Relaxed point defects in InCdNaI4 (Pnma)

Each is one defect in a periodic cell, named by the atoms that it adds and removes. Nearby atoms may have rearranged, and its site needn't be the most stable one. Unless it was free, the lattice is the bulk crystal's, which may come from another functional.

One interstitial In atom (Cd12I48In13Na12, charge +3), relaxed in r2SCAN:
85
Lattice="0 -13.3898 0 -13.9697 0 0 0 0 -16.7669" pbc="T T T"
I -5.324 -7.808 -16.453
I -5.244 -12.318 -16.249
I -5.235 -3.315 -16.231
I -1.087 -12.351 -15.368
I -1.085 -3.293 -15.363
Na -12.524 -1.138 -15.351
I -1.147 -7.824 -15.298
Cd -8.191 -12.091 -15.238
Cd -8.171 -3.525 -15.209
Cd -7.961 -7.813 -15.102
Na -12.774 -10.002 -15.007
Na -12.774 -5.666 -14.966
In -4.751 -1.112 -14.471
I -10.692 -7.829 -14.108
I -10.777 -12.314 -14.026
I -10.771 -3.332 -14.016
In -2.095 -1.131 -13.788
In -3.161 -9.932 -13.712
In -3.167 -5.721 -13.719
I -7.193 -10.09 -13.317
I -7.192 -5.555 -13.299
I -7.185 -1.126 -13.162
I -0.279 -10.07 -11.858
I -0.276 -5.568 -11.861
I -0.107 -1.117 -11.864
In -10.181 -10.027 -11.262
In -10.182 -5.634 -11.261
I -3.752 -3.286 -11.151
I -3.763 -12.35 -11.139
I -3.81 -7.826 -11.051
In -10.359 -1.13 -10.918
Na -5.903 -5.544 -10.158
Na -5.902 -10.12 -10.139
Cd -1.029 -7.815 -10.034
Na -5.887 -1.14 -9.975
I -8.134 -7.828 -9.911
Cd -1.138 -3.491 -9.857
I -8.214 -12.316 -9.82
Cd -1.148 -12.134 -9.848
I -8.218 -3.332 -9.822
I -12.336 -12.268 -8.814
I -12.291 -7.815 -8.786
I -12.333 -3.356 -8.815
I -1.75 -1.119 -8.02
I -1.772 -9.978 -7.923
I -1.77 -5.643 -7.93
I -5.843 -10.062 -7.017
I -5.838 -5.543 -7.029
I -5.872 -1.104 -6.9
Na -8.153 -7.805 -6.823
Na -8.167 -12.252 -6.69
Cd -12.958 -9.994 -6.71
Cd -12.955 -5.625 -6.712
Na -8.147 -3.35 -6.694
Cd -12.97 -1.113 -6.74
I -10.206 -5.598 -5.756
I -10.225 -1.112 -5.761
I -10.214 -10.007 -5.747
In -3.889 -7.792 -5.57
In -3.876 -12.244 -5.496
In -3.875 -3.341 -5.501
I -13.793 -12.249 -4.94
I -13.789 -3.363 -4.94
I -13.807 -7.805 -4.849
I -6.967 -7.792 -3.718
I -6.839 -12.216 -3.506
I -6.839 -3.385 -3.5
In -10.898 -12.226 -3.037
In -10.992 -7.795 -2.963
In -10.899 -3.383 -3.037
I -3.303 -10.019 -2.638
I -3.301 -5.57 -2.64
I -3.295 -1.105 -2.579
Na -1.14 -12.252 -1.917
Cd -6.07 -9.838 -1.895
Cd -6.063 -5.757 -1.883
Na -1.137 -3.327 -1.916
Cd -6.084 -1.103 -1.887
Na -1.148 -7.787 -1.691
I -12.863 -1.107 -1.586
I -12.891 -10.078 -1.366
I -12.886 -5.524 -1.345
I -8.69 -10.018 -0.498
I -8.682 -5.582 -0.481
I -8.625 -1.114 -0.314

One interstitial In atom (Cd12I48In13Na12, charge +1), relaxed in r2SCAN:
85
Lattice="0 -13.3898 0 -13.9697 0 0 0 0 -16.7669" pbc="T T T"
I -5.384 -12.299 -16.672
I -5.289 -7.862 -16.411
I -5.299 -3.33 -16.41
Cd -8.203 -12.294 -15.415
I -1.249 -12.312 -15.301
I -1.141 -7.82 -15.329
Cd -8.038 -3.4 -15.251
I -1.166 -3.418 -15.327
Cd -8.032 -7.786 -15.244
Na -12.857 -10.092 -15.089
Na -12.882 -1.142 -15.058
Na -12.782 -5.608 -15.01
I -10.831 -12.305 -14.18
I -10.751 -7.866 -14.141
I -10.758 -3.34 -14.145
In -3.129 -5.638 -13.696
In -2.769 -9.848 -13.631
In -2.806 -1.394 -13.636
In -4.739 -12.299 -13.545
I -7.275 -10.114 -13.398
I -7.268 -1.094 -13.407
I -7.21 -5.593 -13.347
I -0.145 -10.095 -11.805
I -0.194 -5.63 -11.835
I -0.163 -1.156 -11.813
In -10.11 -5.616 -11.379
In -10.103 -10.115 -11.337
In -10.109 -1.133 -11.31
I -3.7 -3.401 -10.957
I -3.697 -7.852 -10.929
I -3.721 -12.319 -10.457
Na -5.897 -5.612 -10.192
Na -5.892 -10.016 -10.078
Na -5.872 -1.233 -10.062
I -8.067 -12.315 -9.858
I -8.137 -7.852 -9.882
Cd -0.923 -7.835 -9.885
I -8.136 -3.372 -9.866
Cd -0.93 -3.43 -9.893
Cd -0.861 -12.325 -9.845
I -12.133 -7.835 -8.764
I -12.14 -3.407 -8.767
I -12.117 -12.32 -8.742
I -1.564 -10.056 -7.855
I -1.609 -5.624 -7.884
I -1.562 -1.207 -7.863
I -5.749 -5.6 -7.073
I -5.741 -10.022 -6.987
I -5.738 -1.164 -6.975
Na -8.004 -12.294 -6.699
Cd -12.801 -10.056 -6.657
Na -8.026 -7.814 -6.718
Cd -12.791 -5.618 -6.701
Na -8.016 -3.379 -6.697
Cd -12.8 -1.181 -6.669
I -10.068 -10.061 -5.68
I -10.062 -5.602 -5.674
I -10.066 -1.151 -5.692
In -3.777 -12.281 -5.499
In -3.784 -7.784 -5.484
In -3.778 -3.392 -5.486
I -13.65 -12.314 -4.872
I -13.642 -7.82 -4.848
I -13.635 -3.404 -4.848
I -6.769 -12.281 -3.641
I -6.735 -7.757 -3.58
I -6.734 -3.435 -3.588
In -10.815 -12.311 -2.938
In -10.809 -7.823 -2.904
In -10.813 -3.376 -2.91
I -3.177 -10.048 -2.723
I -3.184 -1.144 -2.735
I -3.149 -5.599 -2.645
Cd -5.979 -9.994 -1.852
Cd -5.993 -1.19 -1.868
Na -1.097 -12.302 -1.752
Na -1.06 -7.832 -1.79
Na -1.07 -3.362 -1.782
Cd -5.894 -5.593 -1.633
I -12.816 -10.078 -1.416
I -12.792 -5.603 -1.353
I -12.818 -1.139 -1.391
I -8.736 -10.022 -0.562
I -8.74 -1.17 -0.563
I -8.707 -5.591 -0.495

One interstitial In atom (Cd12I48In13Na12, charge +2, atomic moments summing to 0.7 μB), relaxed in r2SCAN:
85
Lattice="0 -13.3898 0 -13.9697 0 0 0 0 -16.7669" pbc="T T T"
I -5.295 -12.296 -16.549
I -5.279 -7.861 -16.398
I -5.275 -3.345 -16.394
Cd -8.148 -12.294 -15.362
I -1.075 -12.312 -15.399
I -1.225 -7.966 -15.276
Cd -7.997 -7.78 -15.262
Cd -7.999 -3.416 -15.256
I -1.214 -3.269 -15.282
Na -12.709 -10.073 -15.134
Na -12.708 -1.144 -15.136
Na -12.767 -5.608 -14.859
I -10.758 -12.306 -14.123
I -10.675 -7.894 -14.098
I -10.681 -3.331 -14.097
In -3.27 -5.621 -13.762
In -2.654 -10.048 -13.68
In -2.655 -1.19 -13.693
In -4.687 -12.313 -13.487
I -7.122 -10.19 -13.338
I -7.181 -5.601 -13.346
I -7.128 -1.034 -13.333
I -0.226 -5.613 -11.888
I -0.194 -10.15 -11.826
I -0.196 -1.076 -11.829
In -10.118 -5.61 -11.34
In -10.098 -10.113 -11.242
I -3.698 -7.921 -11.159
I -3.696 -3.304 -11.157
In -10.1 -1.113 -11.243
I -3.842 -12.306 -10.447
Na -5.888 -5.608 -10.242
Na -5.925 -9.991 -10.016
Cd -0.976 -7.812 -9.954
Cd -0.977 -3.415 -9.954
Na -5.926 -1.237 -10.015
I -8.138 -7.838 -9.872
I -8.144 -3.386 -9.863
I -8.125 -12.308 -9.752
Cd -0.941 -12.309 -9.764
I -12.165 -12.307 -8.758
I -12.201 -7.851 -8.818
I -12.203 -3.374 -8.821
I -1.663 -5.616 -7.996
I -1.605 -10.016 -7.904
I -1.607 -1.203 -7.9
I -5.752 -5.605 -7.106
I -5.766 -10.044 -6.933
I -5.763 -1.17 -6.935
Cd -12.835 -5.612 -6.767
Cd -12.821 -10.04 -6.678
Na -8.031 -7.82 -6.706
Na -8.028 -3.396 -6.697
Cd -12.825 -1.185 -6.678
Na -8.017 -12.304 -6.596
I -10.105 -5.611 -5.764
I -10.1 -10.043 -5.674
I -10.103 -1.181 -5.674
In -3.782 -12.303 -5.483
In -3.81 -7.795 -5.478
In -3.812 -3.416 -5.477
I -13.669 -12.306 -4.905
I -13.675 -7.79 -4.888
I -13.687 -3.431 -4.891
I -6.746 -7.763 -3.564
I -6.753 -3.431 -3.562
I -6.737 -12.3 -3.539
In -10.797 -12.302 -2.968
In -10.862 -7.78 -2.929
In -10.869 -3.436 -2.943
I -3.176 -10.052 -2.722
I -3.177 -1.159 -2.72
I -3.165 -5.609 -2.63
Na -1.081 -12.303 -1.862
Cd -5.954 -9.98 -1.819
Na -1.085 -7.842 -1.804
Na -1.087 -3.372 -1.805
Cd -5.951 -1.227 -1.808
Cd -5.908 -5.6 -1.659
I -12.809 -10.058 -1.457
I -12.809 -1.161 -1.458
I -12.885 -5.607 -1.207
I -8.687 -10.035 -0.496
I -8.698 -5.596 -0.482
I -8.688 -1.166 -0.493

I in place of one Na atom (Cd12I49In12Na11, charge +2), relaxed in r2SCAN:
84
Lattice="0 -13.3898 0 -13.9697 0 0 0 0 -16.7669" pbc="T T T"
I -5.362 -3.405 -16.526
I -5.239 -7.811 -16.36
I -5.215 -12.277 -16.33
I -1.158 -12.231 -15.395
I -1.165 -7.787 -15.415
I -1.231 -3.301 -15.397
Cd -8.039 -12.248 -15.074
Cd -8.04 -7.852 -15.072
Cd -8.095 -3.383 -15.127
Na -12.887 -10.017 -14.971
Na -12.931 -5.544 -15.013
Na -12.884 -1.087 -15.029
I -10.77 -12.242 -13.987
I -10.8 -7.805 -14.03
I -10.813 -3.321 -14
In -3.066 -9.994 -13.811
In -3.102 -5.561 -13.844
In -3.075 -1.059 -13.829
I -7.169 -1.155 -13.376
I -7.201 -5.596 -13.314
I -7.158 -10.04 -13.243
I -0.176 -9.997 -11.867
I -0.121 -5.537 -11.893
I -0.152 -1.084 -11.919
In -10.254 -9.84 -11.364
In -10.214 -1.17 -11.385
In -10.067 -5.583 -11.263
I -3.671 -3.363 -11.106
I -3.734 -12.208 -11.008
I -3.669 -7.734 -11.041
Na -5.725 -1.199 -10.376
I -7.805 -12.14 -10.2
Na -5.79 -5.552 -10.238
Cd -0.914 -3.314 -10.053
Cd -0.994 -12.272 -10.042
Cd -0.92 -7.74 -10.017
Na -5.617 -9.84 -9.916
I -7.975 -3.336 -9.908
I -8.021 -7.738 -9.694
I -12.297 -12.202 -8.79
I -12.184 -7.8 -8.778
I -12.134 -3.248 -8.783
I -1.682 -9.98 -7.951
I -1.603 -5.519 -7.997
I -1.682 -1.116 -8.047
I -8.823 -13.244 -7.74
I -5.779 -10.05 -6.853
Na -8.236 -3.357 -6.869
Cd -12.871 -5.541 -6.783
Cd -12.999 -1.055 -6.784
Cd -12.941 -9.997 -6.665
I -5.644 -5.527 -6.743
I -5.424 -1.56 -6.662
Na -8.145 -7.991 -6.577
I -10.135 -5.597 -5.775
In -3.537 -8.036 -5.665
I -10.264 -10.062 -5.543
I -10.218 -1.189 -5.481
In -3.759 -12.163 -5.415
I -13.764 -12.278 -4.874
I -13.745 -7.733 -4.865
I -13.732 -3.313 -4.926
In -4.801 -3.537 -4.781
I -6.726 -12.307 -3.468
I -6.795 -7.833 -3.421
I -7.238 -3.448 -3.399
I -3.387 -5.398 -3.093
In -10.761 -7.805 -3.031
I -3.452 -1.423 -2.984
In -10.697 -12.199 -2.856
In -11.074 -3.38 -2.898
I -3.156 -10.023 -2.67
Na -0.945 -12.143 -1.757
Na -0.925 -7.922 -1.778
Na -1.097 -3.313 -1.761
Cd -5.94 -10.089 -1.639
Cd -6.184 -5.744 -1.473
Cd -6.074 -0.96 -1.48
I -12.658 -10.016 -1.357
I -12.895 -5.525 -1.412
I -12.848 -1.108 -1.418
I -8.795 -1.099 -0.36
I -8.656 -10.063 -0.348
I -8.879 -5.627 -0.304

I in place of one Na atom (Cd12I49In12Na11, charge -2), relaxed in r2SCAN:
84
Lattice="0 -13.3898 0 -13.9697 0 0 0 0 -16.7669" pbc="T T T"
I -5.262 -12.321 -16.155
I -5.327 -7.909 -16.22
I -5.316 -3.345 -16.19
I -1.187 -12.354 -15.451
I -1.237 -7.89 -15.329
I -1.218 -3.33 -15.345
Cd -8.077 -12.357 -15.101
Na -12.931 -10.124 -15.085
Cd -8.096 -7.912 -15.086
Cd -8.104 -3.415 -15.122
Na -12.88 -1.189 -15.123
Na -12.992 -5.66 -15.022
I -10.874 -7.88 -14.155
I -10.883 -3.475 -14.196
I -10.855 -12.348 -14.114
In -3.237 -5.64 -13.887
In -3.182 -10.169 -13.826
In -3.207 -1.136 -13.843
I -7.306 -1.249 -13.291
I -7.299 -10.116 -13.24
I -7.298 -5.676 -13.243
I -0.182 -10.133 -11.998
I -0.277 -1.202 -11.974
I -0.255 -5.576 -11.939
In -10.259 -1.291 -11.365
In -10.167 -10.182 -11.328
I -3.712 -7.871 -11.302
In -10.125 -5.692 -11.293
I -3.871 -3.435 -11.065
I -3.791 -12.299 -10.935
I -8.29 -12.532 -10.194
Cd -0.884 -12.388 -10.121
Cd -1.013 -7.871 -10.148
Cd -1.103 -3.378 -10.043
Na -5.902 -1.2 -10.035
Na -5.812 -5.816 -9.861
I -8.176 -3.44 -9.851
Na -6.107 -10.336 -9.677
I -8.196 -7.918 -9.746
I -12.112 -12.453 -8.906
I -12.29 -7.75 -8.875
I -12.282 -3.42 -8.858
I -1.45 -10.217 -8.144
I -1.772 -5.608 -8.08
I -1.654 -1.179 -8.038
I -4.626 -8.688 -7.481
I -5.566 -1.345 -6.924
I -7.267 -11.252 -6.818
Cd -12.969 -5.577 -6.791
I -6.164 -5.317 -6.797
Cd -12.908 -1.138 -6.822
Cd -13.008 -10.016 -6.666
Na -8.198 -3.091 -6.735
Na -7.662 -8.17 -6.619
In -4.442 -11.768 -5.812
I -10.233 -5.576 -5.811
I -10.243 -1.074 -5.685
I -10.45 -9.85 -5.582
In -3.901 -3.388 -5.289
In -3.665 -6.886 -5.221
I -13.79 -12.338 -4.929
I -13.961 -7.71 -4.914
I -13.794 -3.368 -4.929
I -6.687 -7.863 -3.429
I -6.698 -3.372 -3.338
I -6.73 -12.377 -3.232
In -10.75 -12.223 -3.104
In -10.881 -3.334 -3.101
In -10.889 -7.707 -3.019
I -3.16 -9.987 -2.593
I -3.152 -1.117 -2.628
I -3.125 -5.525 -1.99
Na -1.084 -12.248 -1.857
Na -1.049 -7.837 -1.692
Na -1.034 -3.222 -1.703
Cd -5.874 -10.116 -1.553
I -12.773 -10.027 -1.456
Cd -5.965 -5.644 -1.545
Cd -5.856 -1.153 -1.475
I -12.744 -1.081 -1.472
I -12.842 -5.529 -1.372
I -8.697 -10.093 -0.386
I -8.694 -5.639 -0.397
I -8.734 -1.163 -0.37

I in place of one Na atom (Cd12I49In12Na11, charge +1, atomic moments summing to 0.7 μB), loosely relaxed in r2SCAN:
84
Lattice="0 -13.3898 0 -13.9697 0 0 0 0 -16.7669" pbc="T T T"
I -5.328 -3.372 -16.403
I -5.272 -12.281 -16.308
I -5.28 -7.84 -16.339
I -1.175 -12.236 -15.403
I -1.173 -7.777 -15.42
I -1.209 -3.304 -15.376
Cd -8.046 -12.287 -15.107
Na -12.887 -10.02 -15.064
Cd -8.04 -7.828 -15.121
Cd -8.064 -3.374 -15.133
Na -12.926 -5.539 -15.007
Na -12.887 -1.087 -15.02
I -10.808 -7.798 -14.095
I -10.79 -12.248 -14.042
I -10.803 -3.329 -14.043
In -3.116 -5.556 -13.854
In -3.08 -9.997 -13.84
In -3.104 -1.065 -13.824
I -7.217 -10.031 -13.273
I -7.233 -5.602 -13.281
I -7.213 -1.165 -13.323
I -0.206 -9.993 -11.885
I -0.151 -5.543 -11.892
I -0.185 -1.08 -11.913
In -10.238 -9.852 -11.403
In -10.153 -1.175 -11.395
In -10.065 -5.587 -11.283
I -3.698 -7.723 -11.055
I -3.709 -3.359 -11.107
I -3.758 -12.22 -11
I -7.838 -12.122 -10.207
Na -5.826 -5.56 -10.165
Cd -0.946 -3.315 -10.058
Na -5.691 -1.203 -10.089
Cd -1.033 -12.248 -10.032
Cd -0.951 -7.754 -9.998
Na -5.622 -9.845 -9.918
I -8.035 -3.349 -9.855
I -8.07 -7.782 -9.719
I -12.35 -12.199 -8.813
I -12.193 -7.777 -8.79
I -12.159 -3.243 -8.794
I -1.62 -5.506 -7.999
I -1.699 -1.121 -8.037
I -1.683 -9.954 -7.941
I -8.868 -13.222 -7.764
I -5.792 -10.084 -6.863
I -5.712 -5.589 -6.888
Cd -12.872 -5.535 -6.78
Na -8.125 -3.371 -6.751
I -5.525 -1.425 -6.795
Cd -13.012 -1.069 -6.794
Cd -12.945 -9.982 -6.679
Na -8.105 -7.949 -6.573
I -10.135 -5.581 -5.749
I -10.271 -10.029 -5.585
In -3.735 -7.987 -5.502
I -10.218 -1.197 -5.477
In -3.84 -12.249 -5.367
In -4.374 -3.523 -5.062
I -13.752 -12.286 -4.894
I -13.743 -7.715 -4.878
I -13.736 -3.318 -4.919
I -6.729 -12.333 -3.468
I -6.904 -3.418 -3.451
I -6.759 -7.848 -3.444
In -10.797 -7.829 -3.017
In -10.774 -12.176 -2.875
In -10.99 -3.366 -2.892
I -3.286 -1.257 -2.767
I -3.277 -5.532 -2.742
I -3.181 -10.057 -2.627
Na -1.071 -12.288 -1.794
Na -1.052 -7.802 -1.806
Na -1.103 -3.333 -1.738
Cd -5.964 -10.111 -1.638
Cd -6.019 -5.682 -1.543
Cd -5.991 -1.049 -1.541
I -12.786 -10.018 -1.433
I -12.819 -5.523 -1.396
I -12.809 -1.118 -1.401
I -8.697 -10.067 -0.385
I -8.759 -5.598 -0.379
I -8.742 -1.126 -0.397

I in place of one Na atom (Cd12I49In12Na11, charge -1, atomic moments summing to 0.6 μB), relaxed in r2SCAN:
84
Lattice="0 -13.3898 0 -13.9697 0 0 0 0 -16.7669" pbc="T T T"
I -5.283 -12.306 -16.226
I -5.312 -7.881 -16.236
I -5.313 -3.386 -16.209
I -1.198 -12.342 -15.448
I -1.239 -7.902 -15.348
I -1.242 -3.361 -15.319
Cd -8.069 -12.343 -15.104
Na -12.925 -10.117 -15.093
Cd -8.102 -7.897 -15.106
Na -12.99 -5.659 -15.06
Cd -8.123 -3.419 -15.131
Na -12.893 -1.182 -15.093
I -10.866 -7.859 -14.153
I -10.888 -3.471 -14.18
I -10.833 -12.33 -14.131
In -3.196 -5.666 -13.861
In -3.152 -10.164 -13.786
In -3.199 -1.138 -13.836
I -7.276 -10.072 -13.288
I -7.287 -1.269 -13.34
I -7.286 -5.665 -13.234
I -0.182 -10.129 -11.996
I -0.234 -1.207 -11.987
I -0.258 -5.623 -11.942
In -10.157 -10.133 -11.355
In -10.259 -1.253 -11.381
In -10.111 -5.658 -11.298
I -3.775 -7.924 -11.101
I -3.823 -3.407 -11.09
I -3.766 -12.324 -10.94
I -8.215 -12.483 -10.36
Cd -0.842 -12.407 -10.125
Cd -1.005 -7.893 -10.124
Na -5.9 -5.658 -10.107
Cd -1.05 -3.399 -10.065
Na -5.886 -1.189 -10.081
Na -6.003 -10.228 -9.812
I -8.17 -3.363 -9.795
I -8.137 -7.898 -9.718
I -12.059 -12.433 -8.885
I -12.27 -7.796 -8.852
I -12.237 -3.461 -8.873
I -1.493 -10.259 -8.151
I -1.735 -5.639 -8.079
I -1.58 -1.217 -8.054
I -7.654 -11.315 -6.951
I -4.713 -9.002 -7.028
I -5.91 -5.323 -6.985
I -5.427 -1.202 -6.854
Cd -12.9 -5.612 -6.803
Cd -12.842 -1.172 -6.837
Cd -13.062 -10.048 -6.655
Na -8.108 -3.19 -6.666
Na -7.813 -8.034 -6.578
I -10.148 -5.599 -5.806
In -5.154 -11.759 -5.741
I -10.203 -1.131 -5.669
I -10.553 -9.785 -5.445
In -3.46 -6.786 -5.217
In -3.775 -3.377 -5.172
I -13.788 -12.39 -4.935
I -0.014 -7.707 -4.915
I -13.736 -3.405 -4.937
I -6.716 -7.811 -3.428
I -6.666 -3.369 -3.402
I -6.787 -12.343 -3.238
In -10.818 -12.25 -3.099
In -10.867 -3.357 -3.067
In -10.843 -7.698 -2.895
I -3.221 -10.034 -2.718
I -3.186 -1.108 -2.618
I -3.123 -5.529 -2.021
Na -1.085 -12.243 -1.859
Na -1.088 -7.89 -1.717
Na -1.042 -3.227 -1.67
I -12.784 -10.038 -1.468
Cd -5.874 -10.018 -1.53
Cd -5.969 -5.628 -1.549
I -12.755 -1.112 -1.452
I -12.878 -5.544 -1.387
Cd -5.858 -1.198 -1.435
I -8.698 -10.077 -0.421
I -8.7 -5.618 -0.39
I -8.703 -1.152 -0.428

I in place of one Cd atom (Cd11I49In12Na12, charge +1), loosely relaxed in r2SCAN:
84
Lattice="0 -13.3898 0 -13.9697 0 0 0 0 -16.7669" pbc="T T T"
I -5.961 -12.743 -16.583
I -5.154 -8.045 -16.396
I -5.327 -3.372 -16.414
I -8.791 -12.803 -15.523
I -1.365 -12.269 -15.398
I -1.108 -7.663 -15.405
I -1.183 -3.416 -15.233
Na -13.034 -9.965 -15.071
Cd -7.963 -8.029 -15.146
Na -13.043 -1.254 -15.111
Na -12.771 -5.546 -14.9
Cd -7.752 -3.639 -14.777
I -10.764 -7.885 -14.156
I -10.584 -3.332 -14.24
I -11.224 -12.401 -14.065
In -3.124 -9.949 -13.72
In -3.148 -5.626 -13.703
In -3.261 -1.155 -13.658
I -7.12 -10.055 -13.253
I -7.063 -5.87 -13.118
I -6.874 -1.545 -12.969
I -0.138 -9.975 -11.857
I -0.132 -5.568 -11.795
I -0.162 -1.09 -11.814
In -9.874 -10.067 -11.439
In -9.797 -1.266 -11.404
In -10.048 -5.671 -11.347
I -3.72 -12.249 -11.027
I -3.707 -7.786 -10.936
I -3.696 -3.373 -10.925
Na -5.893 -10.012 -10.24
Na -5.89 -5.603 -10.096
Cd -0.958 -12.199 -10.048
Cd -0.941 -7.755 -9.953
Cd -0.946 -3.312 -9.985
Na -5.833 -1.203 -10.027
I -8.049 -12.323 -9.784
I -8.177 -7.835 -9.686
I -8.222 -3.476 -9.58
I -12.174 -12.166 -8.767
I -12.146 -7.68 -8.651
I -12.257 -3.271 -8.607
I -1.602 -9.952 -7.968
I -1.722 -1.014 -7.951
I -1.687 -5.523 -7.908
I -5.664 -10.002 -7.068
I -5.754 -5.544 -7.012
I -5.768 -1.114 -6.94
Cd -13.004 -0.836 -6.809
Na -7.956 -12.151 -6.703
Cd -12.861 -9.932 -6.673
Cd -12.954 -5.519 -6.704
Na -7.913 -7.842 -6.6
Na -8.009 -3.267 -6.497
In -3.658 -12.218 -5.611
I -10.111 -9.971 -5.602
In -3.748 -7.749 -5.522
In -3.772 -3.362 -5.531
I -10.395 -1.072 -5.426
I -10.314 -5.1 -5.179
I -13.797 -12.107 -4.88
I -13.702 -7.673 -4.82
I -13.928 -3.187 -4.808
I -6.912 -12.26 -3.667
I -6.65 -7.655 -3.64
I -6.48 -3.49 -3.617
In -11.458 -3.031 -3.168
In -10.691 -7.794 -2.854
I -3.125 -1.034 -2.774
I -3.339 -10.097 -2.744
In -10.531 -12.187 -2.617
I -3.101 -5.612 -2.615
Cd -5.92 -1.16 -2.068
Cd -6.113 -9.973 -1.859
Na -1.186 -7.891 -1.751
Na -1.19 -12.082 -1.75
I -9.379 -2.101 -1.609
Cd -5.817 -5.714 -1.456
I -12.545 -5.155 -1.475
Na -1.321 -3.318 -1.526
I -13.054 -1.018 -1.535
I -12.819 -9.954 -1.405
I -8.777 -9.683 -0.802
I -8.518 -5.702 -0.254

I in place of one Cd atom (Cd11I49In12Na12, charge -1), loosely relaxed in r2SCAN:
84
Lattice="0 -13.3898 0 -13.9697 0 0 0 0 -16.7669" pbc="T T T"
I -5.366 -12.285 -16.416
I -5.183 -3.353 -16.359
I -5.209 -7.819 -16.334
I -9.943 -13.134 -15.594
I -1.218 -12.264 -15.384
I -1.251 -7.771 -15.382
I -1.172 -3.344 -15.333
Cd -8.02 -7.986 -15.157
Na -13.019 -9.911 -15.082
Na -12.918 -5.6 -15.014
Cd -7.881 -3.527 -14.973
Na -12.907 -1.135 -15.037
I -10.824 -7.793 -14.179
I -10.739 -3.471 -14.132
In -3.261 -10.061 -13.866
In -3.205 -5.551 -13.811
In -3.253 -1.098 -13.843
I -11.378 -11.946 -13.391
I -7.331 -10.046 -13.228
I -7.172 -5.749 -13.191
I -7.094 -1.333 -13.247
I -0.264 -5.578 -11.875
I -0.37 -9.999 -11.847
I -0.327 -1.123 -11.849
In -9.863 -1.223 -11.464
In -10.088 -5.624 -11.345
In -9.945 -9.816 -11.24
I -3.855 -12.263 -11.023
I -3.82 -7.781 -11.03
I -3.807 -3.348 -11.008
Na -5.988 -9.975 -10.241
Na -5.952 -1.142 -10.183
Na -5.883 -5.546 -10.079
Cd -1.099 -12.27 -9.992
Cd -1.074 -7.785 -9.997
Cd -1.051 -3.34 -10.01
I -8.18 -12.259 -9.801
I -8.185 -3.387 -9.695
I -8.123 -7.701 -9.587
I -12.27 -12.259 -8.837
I -12.268 -7.798 -8.817
I -12.261 -3.327 -8.839
I -1.694 -5.571 -7.966
I -1.7 -10.029 -7.943
I -1.705 -1.101 -7.932
I -5.747 -10.009 -7.027
I -5.758 -1.087 -7.022
I -5.706 -5.516 -6.944
Cd -12.89 -10.044 -6.766
Cd -12.88 -5.574 -6.791
Cd -12.893 -1.097 -6.775
Na -8.003 -12.246 -6.663
Na -7.973 -3.317 -6.564
Na -7.96 -7.783 -6.478
I -10.117 -5.557 -5.802
I -10.125 -10.037 -5.738
I -10.132 -1.091 -5.748
In -3.823 -12.212 -5.482
In -3.76 -3.297 -5.466
In -3.761 -7.79 -5.442
I -13.669 -12.259 -4.89
I -13.685 -7.794 -4.922
I -13.706 -3.357 -4.93
I -6.686 -12.246 -3.575
I -6.577 -7.733 -3.531
I -6.58 -3.294 -3.483
In -10.844 -3.387 -3.001
In -10.752 -12.272 -2.908
In -10.71 -7.808 -2.918
I -3.153 -10.018 -2.677
I -3.09 -5.553 -2.676
I -3.038 -1.107 -2.713
Na -1.045 -7.797 -1.772
Na -1.074 -12.236 -1.741
Na -1.037 -3.373 -1.702
Cd -5.918 -10.081 -1.574
Cd -5.843 -5.569 -1.588
Cd -5.732 -0.976 -1.632
I -12.806 -1.149 -1.488
I -12.761 -10.024 -1.424
I -12.749 -5.591 -1.376
I -8.652 -1.434 -0.795
I -8.685 -9.791 -0.652
I -8.589 -5.562 -0.376

I in place of one Cd atom (Cd11I49In12Na12, charge -3), relaxed in r2SCAN:
84
Lattice="0 -13.3898 0 -13.9697 0 0 0 0 -16.7669" pbc="T T T"
I -5.205 -12.279 -16.459
I -5.053 -7.751 -16.368
I -5.044 -3.424 -16.369
I -10.576 -12.282 -15.915
I -1.175 -12.274 -15.324
I -1.101 -7.866 -15.295
I -1.087 -3.299 -15.288
Cd -7.91 -7.896 -15.18
Cd -7.9 -3.273 -15.185
Na -12.689 -10.253 -15.036
Na -12.863 -5.585 -15.024
Na -12.696 -0.918 -15.036
I -10.763 -7.823 -14.328
I -10.758 -3.343 -14.343
In -3.288 -10.056 -13.859
In -3.089 -5.583 -13.881
In -3.289 -1.109 -13.859
I -7.23 -9.992 -13.314
I -7.204 -5.586 -13.33
I -7.206 -1.172 -13.316
I -11.651 -12.279 -12.55
I -0.537 -9.981 -11.784
I -0.314 -5.583 -11.833
I -0.542 -1.179 -11.783
In -10.029 -9.851 -11.452
In -10.009 -1.319 -11.471
In -9.995 -5.575 -11.371
I -3.944 -12.277 -10.989
I -3.924 -7.784 -11.032
I -3.922 -3.377 -11.031
Na -6.105 -10.002 -10.248
Na -6.097 -1.162 -10.241
Na -5.914 -5.58 -10.125
Cd -1.165 -12.275 -9.958
Cd -1.177 -7.784 -9.958
Cd -1.177 -3.377 -9.955
I -8.276 -12.278 -9.793
I -8.136 -7.655 -9.619
I -8.131 -3.503 -9.615
I -12.334 -7.82 -8.816
I -12.335 -3.337 -8.819
I -12.399 -12.272 -8.688
I -1.758 -5.58 -7.96
I -1.783 -10.023 -7.898
I -1.782 -1.133 -7.895
I -5.803 -10.043 -7.065
I -5.798 -1.108 -7.06
I -5.692 -5.582 -6.997
Cd -12.854 -5.578 -6.833
Cd -12.948 -10.08 -6.659
Cd -12.946 -1.078 -6.658
Na -8.085 -12.264 -6.642
Na -8.006 -7.798 -6.537
Na -7.996 -3.349 -6.54
I -10.104 -5.574 -5.8
I -10.159 -10.025 -5.74
I -10.155 -1.127 -5.74
In -3.816 -12.272 -5.523
In -3.773 -7.827 -5.525
In -3.772 -3.337 -5.524
I -13.704 -7.758 -4.932
I -13.704 -3.401 -4.933
I -13.821 -12.273 -4.847
I -6.608 -12.273 -3.61
I -6.469 -7.754 -3.619
I -6.47 -3.413 -3.62
In -10.707 -7.853 -2.937
In -10.71 -3.302 -2.936
I -3.034 -10.03 -2.727
I -3.009 -5.581 -2.743
I -3.028 -1.125 -2.727
In -10.409 -12.279 -2.128
Na -0.972 -12.255 -1.702
Na -1.002 -7.762 -1.685
Cd -5.771 -5.588 -1.653
Na -1.01 -3.402 -1.677
Cd -5.736 -10.112 -1.634
Cd -5.728 -1.056 -1.639
I -12.783 -9.93 -1.498
I -12.797 -1.226 -1.512
I -12.693 -5.581 -1.381
I -8.453 -9.63 -0.786
I -8.439 -1.529 -0.787
I -8.498 -5.585 -0.461
